Relaxed point defects in Sr5Sn2As6 (Pbam)

Each is one defect in a periodic cell, named by the atoms that it adds and removes. Nearby atoms may have rearranged, and its site needn't be the most stable one. Unless it was free, the lattice is the bulk crystal's, which may come from another functional.

Sr in place of one As atom (As35Sn12Sr31, charge +3), loosely relaxed in r2SCAN+rVV10:
78
Lattice="-12.4707 0 0 0 0 -12.7452 0 -14.1188 0" pbc="T T T"
As -7.843 -9.804 -12.715
Sr -6.294 -7.079 -12.682
Sr -7.706 -3.651 -12.716
Sr -1.442 -3.432 -12.688
As -10.787 -2.738 -12.738
Sr -4.572 -0.97 -12.735
As -4.513 -4.345 -12.64
As -10.297 -12.974 -10.622
As -5.208 -12.663 -10.618
Sn -2.626 -12.637 -10.617
Sr -0.758 -9.408 -10.615
Sn -9.206 -8.652 -10.62
As -3.863 -8.287 -10.616
As -8.512 -6.066 -10.622
As -0.736 -5.96 -10.616
Sn -3.391 -5.724 -10.62
Sn -9.755 -1.447 -10.622
As -7.153 -1.433 -10.621
As -2.056 -1.071 -10.618
Sr -6.29 -7.078 -8.564
As -4.511 -4.343 -8.597
Sr -7.756 -13.181 -8.489
Sr -4.714 -10.472 -8.472
As -7.838 -9.802 -8.529
Sr -7.704 -3.65 -8.529
Sr -1.442 -3.427 -8.545
As -10.789 -2.738 -8.507
Sr -4.572 -0.967 -8.499
Sr -12.417 -0.004 -8.489
As -1.55 -11.297 -8.448
Sr -10.808 -5.97 -8.407
Sr -10.712 -10.877 -8.308
Sr -1.793 -7.805 -8.02
As -11.528 -8.541 -6.492
As -5.242 -12.657 -6.372
Sn -8.879 -8.501 -6.409
As -8.357 -5.93 -6.386
Sn -9.75 -1.511 -6.361
As -7.141 -1.47 -6.385
As -2.081 -1.061 -6.392
As -10.29 -13.07 -6.328
Sn -2.655 -12.635 -6.315
As -4.233 -8.071 -6.317
Sn -3.621 -5.482 -6.329
As -0.981 -5.469 -6.309
Sr -10.962 -10.675 -4.251
Sr -12.433 -14.1 -4.247
Sr -7.825 -13.149 -4.249
As -1.621 -11.287 -4.245
Sr -4.754 -10.43 -4.242
As -7.923 -9.791 -4.25
Sr -1.663 -7.942 -4.245
Sr -6.311 -7.004 -4.25
Sr -10.855 -6.076 -4.248
As -4.651 -4.196 -4.246
Sr -7.766 -3.624 -4.25
Sr -1.531 -3.302 -4.244
As -10.829 -2.774 -4.248
Sr -4.642 -0.947 -4.245
As -10.288 -13.067 -2.172
Sn -2.655 -12.635 -2.174
As -4.238 -8.069 -2.174
Sn -3.621 -5.481 -2.164
As -0.982 -5.469 -2.181
As -5.242 -12.661 -2.119
Sn -8.884 -8.502 -2.09
As -8.358 -5.933 -2.112
Sn -9.748 -1.508 -2.136
As -7.14 -1.471 -2.113
As -2.083 -1.061 -2.094
As -11.533 -8.544 -2.011
Sr -1.803 -7.811 -0.466
Sr -10.72 -10.878 -0.187
Sr -10.815 -5.97 -0.095
Sr -7.754 -13.179 -0.01
As -1.548 -11.296 -0.04
Sr -4.719 -10.474 -0.015
Sr -12.416 -0.004 -0.007

Sr in place of one As atom (As35Sn12Sr31, charge +5), loosely relaxed in r2SCAN+rVV10:
78
Lattice="-12.4707 0 0 0 0 -12.7452 0 -14.1188 0" pbc="T T T"
As -1.749 -11.418 -12.688
Sr -1.692 -8.015 -12.74
As -4.586 -4.319 -12.71
Sr -7.721 -3.641 -12.709
As -10.719 -2.69 -12.59
As -5.734 -12.856 -10.627
Sn -2.742 -12.773 -10.616
Sr -8.668 -11.808 -10.636
As -11.55 -8.773 -10.626
Sn -8.979 -8.458 -10.625
As -4.157 -8.219 -10.622
As -8.415 -5.942 -10.623
As -0.943 -5.655 -10.619
Sn -3.564 -5.636 -10.615
As -2.157 -1.152 -10.61
Sn -9.934 -0.994 -10.615
As -7.073 -0.945 -10.626
As -10.722 -2.689 -8.645
As -1.753 -11.418 -8.547
As -7.981 -9.852 -8.471
Sr -1.693 -8.015 -8.495
Sr -6.255 -7.062 -8.495
Sr -10.892 -6.079 -8.492
As -4.587 -4.319 -8.519
Sr -7.721 -3.636 -8.542
Sr -1.464 -3.487 -8.481
Sr -4.793 -10.462 -8.449
Sr -4.525 -1.087 -8.378
Sr -0.084 -0.067 -8.418
Sr -11.164 -10.576 -8.207
Sr -7.587 -13.284 -7.901
As -10.333 -13.048 -6.448
As -4.155 -8.171 -6.387
As -8.374 -5.969 -6.408
As -0.984 -5.66 -6.375
Sn -3.601 -5.598 -6.36
Sn -9.802 -1.544 -6.394
As -5.195 -12.658 -6.303
Sn -2.624 -12.694 -6.328
Sn -8.954 -8.505 -6.317
As -11.569 -8.366 -6.307
As -7.175 -1.633 -6.306
As -2.087 -1.143 -6.341
Sr -10.964 -10.666 -4.253
As -7.886 -9.858 -4.251
Sr -10.91 -6.003 -4.257
Sr -7.85 -13.211 -4.245
As -1.602 -11.358 -4.247
Sr -4.703 -10.429 -4.245
Sr -1.67 -8.029 -4.247
Sr -6.244 -7.076 -4.248
As -4.621 -4.305 -4.241
Sr -7.778 -3.78 -4.25
Sr -1.527 -3.462 -4.246
As -10.842 -2.752 -4.243
Sr -4.626 -1.025 -4.246
Sr -12.446 -0.025 -4.243
As -5.192 -12.657 -2.188
Sn -2.621 -12.692 -2.164
Sn -8.958 -8.505 -2.189
As -11.575 -8.365 -2.205
As -7.173 -1.633 -2.194
As -4.144 -8.168 -2.109
As -8.375 -5.971 -2.095
Sn -3.595 -5.593 -2.127
As -0.976 -5.649 -2.113
Sn -9.802 -1.54 -2.095
As -2.079 -1.141 -2.142
As -10.329 -13.044 -2.034
Sr -7.587 -13.299 -0.596
Sr -11.168 -10.57 -0.302
Sr -4.516 -1.08 -0.113
Sr -0.08 -0.063 -0.065
Sr -4.791 -10.457 -0.041
As -7.973 -9.848 -0.04
Sr -6.251 -7.064 -0.006
Sr -10.892 -6.079 -0.012
Sr -1.47 -3.478 -0.003

Sr in place of one As atom (As35Sn12Sr31, charge +2, atomic moments summing to 0.5 μB), relaxed in r2SCAN+rVV10:
78
Lattice="-12.4707 0 0 0 0 -12.7452 0 -14.1188 0" pbc="T T T"
Sr -12.418 -14.065 -12.722
Sr -7.819 -13.088 -12.69
As -1.625 -11.354 -12.732
Sr -10.956 -10.725 -12.69
Sr -4.731 -10.476 -12.74
Sr -1.707 -8.054 -12.721
Sr -6.294 -7.058 -12.718
As -4.65 -4.316 -12.693
Sr -7.663 -3.592 -12.702
Sr -4.639 -0.889 -12.689
Sr -1.808 -3.371 -12.599
Sr -10.92 -6.555 -12.489
Sn -9.885 -1.607 -10.804
As -10.308 -13.069 -10.635
As -5.277 -12.633 -10.597
Sn -2.667 -12.615 -10.598
As -4.142 -8.172 -10.603
As -8.405 -5.973 -10.604
Sn -3.567 -5.63 -10.566
As -0.942 -5.583 -10.636
As -7.209 -1.424 -10.638
As -2.098 -1.06 -10.602
As -11.532 -8.66 -10.508
Sn -8.898 -8.58 -10.54
Sr -7.852 -13.198 -8.54
As -1.619 -11.349 -8.48
Sr -4.709 -10.472 -8.462
Sr -1.601 -8.045 -8.464
Sr -6.246 -7.056 -8.462
Sr -10.855 -6.076 -8.461
As -4.585 -4.29 -8.482
Sr -7.743 -3.623 -8.521
Sr -1.481 -3.414 -8.465
As -10.809 -2.778 -8.53
Sr -4.605 -0.957 -8.485
Sr -12.425 -0.019 -8.506
Sr -10.931 -10.787 -8.444
As -7.848 -9.85 -8.45
Sn -9.769 -1.478 -6.456
As -10.313 -13.039 -6.371
As -5.264 -12.657 -6.36
Sn -2.659 -12.628 -6.365
As -11.511 -8.517 -6.397
Sn -8.899 -8.519 -6.366
As -8.351 -5.944 -6.359
Sn -3.579 -5.598 -6.359
As -0.975 -5.638 -6.355
As -7.163 -1.44 -6.387
As -2.09 -1.074 -6.371
As -4.149 -8.151 -6.338
Sr -10.886 -6.193 -4.403
Sr -12.421 -14.093 -4.254
Sr -7.799 -13.087 -4.318
Sr -10.973 -10.678 -4.291
Sr -7.737 -3.591 -4.268
Sr -1.535 -3.388 -4.317
As -10.782 -2.69 -4.31
Sr -4.557 -0.944 -4.275
As -1.629 -11.352 -4.231
Sr -4.717 -10.461 -4.237
As -7.895 -9.745 -4.186
Sr -1.647 -8.032 -4.235
Sr -6.27 -7.019 -4.223
As -4.598 -4.264 -4.237
As -10.252 -12.82 -2.166
As -5.235 -12.687 -2.123
Sn -2.622 -12.66 -2.105
As -11.616 -8.598 -2.107
Sn -9.024 -8.492 -2.097
As -4.136 -8.114 -2.105
As -8.608 -5.821 -2.054
Sn -3.617 -5.552 -2.11
As -0.972 -5.509 -2.05
As -7.027 -1.38 -2.138
Sn -9.591 -1.162 -2.144
As -1.998 -1.14 -2.08
Sr -11.107 -3.751 -1.597
As -7.905 -9.772 -0.002

Sr in place of one Sn atom (As36Sn11Sr31, charge -2), loosely relaxed in r2SCAN+rVV10:
78
Lattice="-12.4707 0 0 0 0 -12.7452 0 -14.1188 0" pbc="T T T"
Sr -7.884 -13.182 -12.691
Sr -10.956 -10.674 -12.697
As -7.865 -9.825 -12.738
Sr -6.231 -7.062 -12.743
Sr -4.635 -0.968 -12.684
As -10.362 -12.876 -10.622
As -5.265 -12.579 -10.622
Sn -2.66 -12.637 -10.625
Sn -8.908 -8.505 -10.621
As -11.521 -8.379 -10.621
As -4.101 -8.136 -10.622
As -8.328 -5.933 -10.624
Sn -3.563 -5.551 -10.622
As -0.954 -5.6 -10.623
Sr -9.926 -1.681 -10.624
As -6.956 -1.599 -10.623
As -2.056 -1.084 -10.617
Sr -7.889 -13.179 -8.555
Sr -4.636 -0.966 -8.556
Sr -12.437 -14.1 -8.465
As -1.64 -11.338 -8.49
Sr -10.958 -10.673 -8.547
Sr -4.719 -10.457 -8.487
As -7.864 -9.823 -8.505
Sr -1.605 -8.008 -8.489
Sr -6.231 -7.06 -8.5
Sr -10.839 -6.049 -8.455
As -4.592 -4.295 -8.473
Sr -7.716 -3.635 -8.449
Sr -1.488 -3.416 -8.45
As -10.923 -2.916 -8.161
As -10.334 -13.003 -6.365
As -5.292 -12.656 -6.383
Sn -2.691 -12.638 -6.375
Sn -8.892 -8.555 -6.372
As -11.503 -8.478 -6.364
As -4.135 -8.18 -6.368
As -8.333 -5.989 -6.358
Sn -3.582 -5.605 -6.359
As -7.191 -1.433 -6.354
As -2.137 -1.08 -6.358
As -0.995 -5.654 -6.343
Sn -9.812 -1.488 -6.337
Sr -12.457 -14.11 -4.25
Sr -7.875 -13.166 -4.253
Sr -10.967 -10.704 -4.251
Sr -10.867 -6.07 -4.253
As -4.617 -4.293 -4.252
Sr -7.763 -3.631 -4.251
Sr -1.504 -3.414 -4.251
As -1.647 -11.349 -4.25
Sr -4.737 -10.486 -4.248
As -7.876 -9.856 -4.246
Sr -1.627 -8.039 -4.244
Sr -6.238 -7.082 -4.249
As -10.822 -2.733 -4.247
Sr -4.65 -0.957 -4.246
As -0.996 -5.647 -2.156
Sn -9.814 -1.487 -2.159
As -10.336 -13.003 -2.136
As -5.293 -12.658 -2.117
Sn -2.692 -12.639 -2.123
Sn -8.895 -8.555 -2.122
As -11.506 -8.482 -2.133
As -4.133 -8.179 -2.129
As -8.334 -5.989 -2.14
Sn -3.582 -5.604 -2.144
As -7.192 -1.43 -2.147
As -2.136 -1.081 -2.138
As -10.927 -2.916 -0.336
Sr -7.717 -3.633 -0.053
Sr -12.437 -14.102 -0.032
As -1.637 -11.336 -0.012
Sr -4.717 -10.458 -0.011
Sr -1.603 -8.008 0
Sr -10.84 -6.05 -0.049
As -4.591 -4.296 -0.027
Sr -1.488 -3.412 -0.046

Sr in place of one Sn atom (As36Sn11Sr31, charge -1, atomic moments summing to 0.5 μB), relaxed in r2SCAN+rVV10:
78
Lattice="-12.4707 0 0 0 0 -12.7452 0 -14.1188 0" pbc="T T T"
As -1.69 -11.363 -12.723
Sr -10.984 -10.663 -12.696
As -7.883 -9.801 -12.739
Sr -6.226 -7.059 -12.744
As -10.359 -12.851 -10.622
As -5.374 -12.734 -10.625
Sn -2.694 -12.718 -10.621
Sn -8.913 -8.483 -10.62
As -11.518 -8.357 -10.624
As -4.107 -8.154 -10.621
As -8.324 -5.901 -10.624
Sn -3.559 -5.563 -10.626
As -0.957 -5.623 -10.621
Sr -9.841 -1.606 -10.624
As -6.822 -1.396 -10.62
As -2.079 -1.13 -10.619
Sr -10.983 -10.659 -8.551
Sr -12.433 -14.108 -8.482
Sr -7.913 -13.123 -8.487
As -1.687 -11.364 -8.521
Sr -4.752 -10.48 -8.494
As -7.879 -9.803 -8.506
Sr -1.613 -8.018 -8.491
Sr -6.23 -7.059 -8.501
Sr -10.836 -6.043 -8.456
As -4.578 -4.308 -8.472
Sr -7.693 -3.632 -8.427
Sr -1.458 -3.438 -8.449
Sr -4.582 -1.014 -8.443
As -10.882 -2.898 -8.212
As -10.354 -12.998 -6.362
As -5.29 -12.659 -6.377
Sn -2.689 -12.641 -6.366
As -11.509 -8.472 -6.369
Sn -8.9 -8.543 -6.369
As -4.138 -8.192 -6.375
As -8.333 -5.976 -6.363
Sn -3.582 -5.616 -6.353
As -2.114 -1.085 -6.353
As -0.995 -5.667 -6.343
Sn -9.826 -1.486 -6.34
As -7.202 -1.429 -6.35
Sr -7.881 -13.161 -4.251
Sr -10.966 -10.691 -4.252
Sr -10.868 -6.071 -4.254
Sr -7.763 -3.639 -4.25
Sr -1.505 -3.421 -4.25
Sr -12.458 -14.108 -4.248
As -1.643 -11.345 -4.249
Sr -4.737 -10.484 -4.248
As -7.875 -9.847 -4.25
Sr -1.623 -8.047 -4.244
Sr -6.241 -7.078 -4.249
As -4.616 -4.3 -4.248
As -10.826 -2.738 -4.248
Sr -4.645 -0.956 -4.246
As -0.993 -5.655 -2.157
Sn -9.826 -1.486 -2.156
As -7.201 -1.426 -2.151
As -10.354 -13 -2.14
As -5.289 -12.658 -2.12
Sn -2.688 -12.644 -2.131
As -11.513 -8.477 -2.129
Sn -8.903 -8.543 -2.131
As -4.134 -8.192 -2.125
As -8.334 -5.977 -2.136
Sn -3.579 -5.616 -2.144
As -2.113 -1.087 -2.14
As -10.888 -2.897 -0.286
Sr -7.697 -3.628 -0.077
Sr -12.433 -14.105 -0.016
Sr -7.91 -13.122 -0.014
Sr -4.752 -10.475 -0.002
Sr -1.614 -8.015 0
Sr -10.84 -6.041 -0.05
As -4.582 -4.306 -0.029
Sr -1.463 -3.438 -0.045
Sr -4.583 -1.014 -0.049

Sn in place of one Sr atom (As36Sn13Sr29, charge +2), relaxed in r2SCAN+rVV10:
78
Lattice="-12.4707 0 0 0 0 -12.7452 0 -14.1188 0" pbc="T T T"
As -11.565 -8.867 -10.852
As -10.362 -12.929 -10.662
Sn -9.809 -1.451 -10.663
As -5.239 -12.667 -10.643
Sn -2.631 -12.626 -10.62
Sn -8.945 -8.555 -10.649
As -4.145 -8.165 -10.646
As -8.468 -5.985 -10.633
Sn -3.532 -5.619 -10.643
As -0.894 -5.631 -10.628
As -7.211 -1.407 -10.641
As -2.101 -1.083 -10.639
As -4.581 -4.298 -8.554
Sr -0.031 -14.11 -8.496
Sr -7.805 -13.13 -8.499
As -1.64 -11.336 -8.49
Sr -10.97 -10.725 -8.453
Sr -4.735 -10.467 -8.509
As -7.91 -9.811 -8.521
Sr -1.662 -8.052 -8.501
Sr -6.257 -7.047 -8.522
Sr -10.879 -5.993 -8.464
Sr -7.736 -3.625 -8.523
Sr -1.513 -3.409 -8.514
As -10.835 -2.73 -8.521
Sr -4.608 -0.962 -8.514
As -10.327 -13.044 -6.391
As -5.297 -12.66 -6.389
Sn -2.688 -12.645 -6.389
As -11.536 -8.463 -6.389
Sn -8.916 -8.502 -6.385
As -4.148 -8.142 -6.392
As -8.365 -5.931 -6.395
Sn -3.586 -5.575 -6.395
As -0.974 -5.63 -6.39
Sn -9.776 -1.485 -6.387
As -7.173 -1.458 -6.383
As -2.141 -1.098 -6.382
Sr -0.028 -14.114 -4.274
Sr -7.811 -13.142 -4.271
As -1.646 -11.343 -4.286
Sr -10.973 -10.726 -4.33
Sr -4.743 -10.467 -4.26
As -7.913 -9.817 -4.258
Sr -1.671 -8.061 -4.273
Sr -6.261 -7.054 -4.263
Sr -10.877 -5.981 -4.338
Sr -1.511 -3.412 -4.265
As -10.833 -2.728 -4.251
Sr -4.611 -0.96 -4.251
As -4.582 -4.298 -4.232
Sr -7.74 -3.627 -4.249
As -10.369 -12.936 -2.124
As -5.245 -12.668 -2.125
Sn -2.635 -12.624 -2.146
Sn -8.95 -8.559 -2.133
As -4.149 -8.161 -2.134
As -8.472 -5.989 -2.15
Sn -3.529 -5.617 -2.142
As -0.889 -5.639 -2.15
Sn -9.811 -1.451 -2.109
As -7.211 -1.417 -2.129
As -2.103 -1.078 -2.124
As -11.566 -8.898 -1.915
Sr 0.001 -14.09 -0.014
Sr -7.861 -13.118 -0.02
As -1.558 -11.298 -0.009
Sn -11.076 -10.822 -0.003
Sr -4.745 -10.469 -0.012
As -8.007 -9.883 -0.018
Sr -1.665 -8.018 -0.015
Sr -6.278 -7.059 -0.016
Sr -10.889 -6.125 -0.021
As -4.567 -4.318 -0.019
Sr -7.767 -3.629 -0.012
Sr -1.491 -3.408 -0.019
As -10.841 -2.761 -0.013
Sr -4.614 -0.943 -0.01

Sn in place of one Sr atom (As36Sn13Sr29, charge +1, atomic moments summing to 0.5 μB), relaxed in r2SCAN+rVV10:
78
Lattice="-12.4707 0 0 0 0 -12.7452 0 -14.1188 0" pbc="T T T"
Sn -11.097 -10.727 -12.74
As -11.555 -8.744 -10.792
As -10.351 -12.996 -10.627
As -5.255 -12.658 -10.645
Sn -2.647 -12.624 -10.629
Sn -8.928 -8.546 -10.645
As -4.139 -8.156 -10.641
As -8.435 -5.975 -10.632
Sn -3.542 -5.602 -10.639
As -0.916 -5.606 -10.629
Sn -9.804 -1.476 -10.638
As -7.198 -1.433 -10.641
As -2.108 -1.077 -10.644
Sr -7.827 -13.156 -8.508
As -1.641 -11.342 -8.496
Sr -10.969 -10.738 -8.488
Sr -4.735 -10.471 -8.511
As -7.904 -9.827 -8.52
Sr -1.653 -8.044 -8.502
Sr -6.256 -7.057 -8.517
Sr -10.872 -6.047 -8.479
As -4.593 -4.294 -8.536
Sr -7.748 -3.636 -8.519
Sr -1.515 -3.408 -8.508
As -10.838 -2.772 -8.509
Sr -4.619 -0.958 -8.519
Sr -0.017 -0.006 -8.505
As -10.336 -13.052 -6.396
As -5.292 -12.659 -6.389
Sn -2.685 -12.643 -6.389
As -11.532 -8.498 -6.382
Sn -8.918 -8.526 -6.385
As -4.146 -8.149 -6.388
As -8.367 -5.955 -6.39
Sn -3.582 -5.58 -6.391
As -0.973 -5.63 -6.388
Sn -9.786 -1.499 -6.389
As -7.181 -1.468 -6.388
As -2.143 -1.096 -6.384
Sr -7.834 -13.164 -4.269
As -1.643 -11.343 -4.282
Sr -10.969 -10.747 -4.292
Sr -4.739 -10.472 -4.262
As -7.906 -9.827 -4.255
Sr -1.657 -8.049 -4.268
Sr -6.258 -7.059 -4.26
Sr -10.875 -6.029 -4.316
Sr -7.749 -3.635 -4.259
Sr -1.514 -3.408 -4.268
As -10.838 -2.769 -4.268
Sr -4.619 -0.956 -4.253
Sr -0.013 -0.005 -4.271
As -4.592 -4.294 -4.242
As -10.354 -13.001 -2.155
As -5.258 -12.659 -2.129
Sn -2.646 -12.624 -2.146
Sn -8.934 -8.552 -2.127
As -4.137 -8.156 -2.136
As -8.444 -5.98 -2.15
Sn -3.538 -5.604 -2.143
As -0.909 -5.61 -2.148
Sn -9.803 -1.473 -2.14
As -7.195 -1.439 -2.136
As -2.108 -1.074 -2.126
As -11.556 -8.786 -1.966
Sr -12.437 -14.041 -0.017
Sr -7.915 -13.111 -0.021
As -1.601 -11.285 -0.013
Sr -4.745 -10.465 -0.014
As -7.957 -9.854 -0.013
Sr -1.651 -8.008 -0.011
Sr -6.27 -7.053 -0.017
Sr -10.88 -6.101 -0.02
As -4.573 -4.308 -0.02
Sr -7.767 -3.628 -0.017
Sr -1.491 -3.385 -0.016
As -10.838 -2.758 -0.016
Sr -4.632 -0.937 -0.014
